Relaxed crystal structures

AuVS2 (P63/mmc), relaxed in r2SCAN:
{"group": "P6_3/mmc", "cell": {"a": 3.252, "c": 14.996}, "sites": [["Au", "2a", 0, 0, 0], ["V", "2c", "1/3", "2/3", 0.25], ["S", "4e", 0, 0, 0.1552]]}

AuVS2 (P63/mmc), no spin, relaxed in r2SCAN:
{"group": "P6_3/mmc", "cell": {"a": 3.22, "c": 15.018}, "sites": [["Au", "2a", 0, 0, 0], ["V", "2c", "1/3", "2/3", 0.25], ["S", "4e", 0, 0, 0.1553]]}

PdPtS2 (Pmmm), relaxed in r2SCAN:
{"group": "Pmmm", "cell": {"a": 3.498, "b": 3.496, "c": 6.142}, "sites": [["Pd", "1b", 0.5, 0, 0], ["Pt", "1g", 0, 0.5, 0.5], ["S", "2q", 0, 0, 0.2523]]}

AuCrS2 (R-3m), relaxed in r2SCAN:
{"group": "R-3m", "cell": {"a": 3.539, "c": 21.336}, "sites": [["Au", "3a", 0, 0, 0], ["Cr", "3b", 0, 0, 0.5], ["S", "6c", 0, 0, 0.1077]]}

PdCrS2 (R-3m), relaxed in r2SCAN:
{"group": "R-3m", "cell": {"a": 3.334, "c": 21.79}, "sites": [["Pd", "3a", 0, 0, 0], ["Cr", "3b", 0, 0, 0.5], ["S", "6c", 0, 0, 0.1044]]}

PtTiS2 (R-3m), relaxed in r2SCAN:
{"group": "R-3m", "cell": {"a": 3.289, "c": 22.409}, "sites": [["Pt", "3a", 0, 0, 0], ["Ti", "3b", 0, 0, 0.5], ["S", "6c", 0, 0, 0.101]]}

PdTiS2 (R-3m), relaxed in r2SCAN:
{"group": "R-3m", "cell": {"a": 3.375, "c": 22.262}, "sites": [["Pd", "3a", 0, 0, 0], ["Ti", "3b", 0, 0, 0.5], ["S", "6c", 0, 0, 0.1024]]}

AuTiS2 (R-3m), relaxed in r2SCAN:
{"group": "R-3m", "cell": {"a": 3.403, "c": 22.563}, "sites": [["Au", "3a", 0, 0, 0], ["Ti", "3b", 0, 0, 0.5], ["S", "6c", 0, 0, 0.1031]]}

AuVS2 (R-3m), relaxed in r2SCAN:
{"group": "R-3m", "cell": {"a": 3.454, "c": 21.985}, "sites": [["Au", "3a", 0, 0, 0], ["V", "3b", 0, 0, 0.5], ["S", "6c", 0, 0, 0.1047]]}

AuVS2 (R3m), relaxed in r2SCAN:
{"group": "R3m", "cell": {"a": 3.349, "c": 44.572}, "sites": [["V", "3a", 0, 0, 0], ["V", "3a", 0, 0, 0.1668], ["Au", "3a", 0, 0, 0.4167], ["Au", "3a", 0, 0, 0.5834], ["S", "3a", 0, 0, 0.3648], ["S", "3a", 0, 0, 0.4686], ["S", "3a", 0, 0, 0.5316], ["S", "3a", 0, 0, 0.6353]]}

AuVS2 (R3m), relaxed in r2SCAN:
{"group": "R3m", "cell": {"a": 3.382, "c": 66.609}, "sites": [["V", "3a", 0, 0, 0.6667], ["V", "3a", 0, 0, 0.7779], ["V", "3a", 0, 0, 0.2222], ["Au", "3a", 0, 0, 0.0557], ["Au", "3a", 0, 0, 0.5001], ["Au", "3a", 0, 0, 0.9444], ["S", "3a", 0, 0, 0.021], ["S", "3a", 0, 0, 0.0904], ["S", "3a", 0, 0, 0.4654], ["S", "3a", 0, 0, 0.5347], ["S", "3a", 0, 0, 0.9097], ["S", "3a", 0, 0, 0.979]]}

AuVS2 (R-3m), no spin, relaxed in r2SCAN:
{"group": "R-3m", "cell": {"a": 3.237, "c": 22.572}, "sites": [["Au", "3a", 0, 0, 0], ["V", "3b", 0, 0, 0.5], ["S", "6c", 0, 0, 0.1036]]}
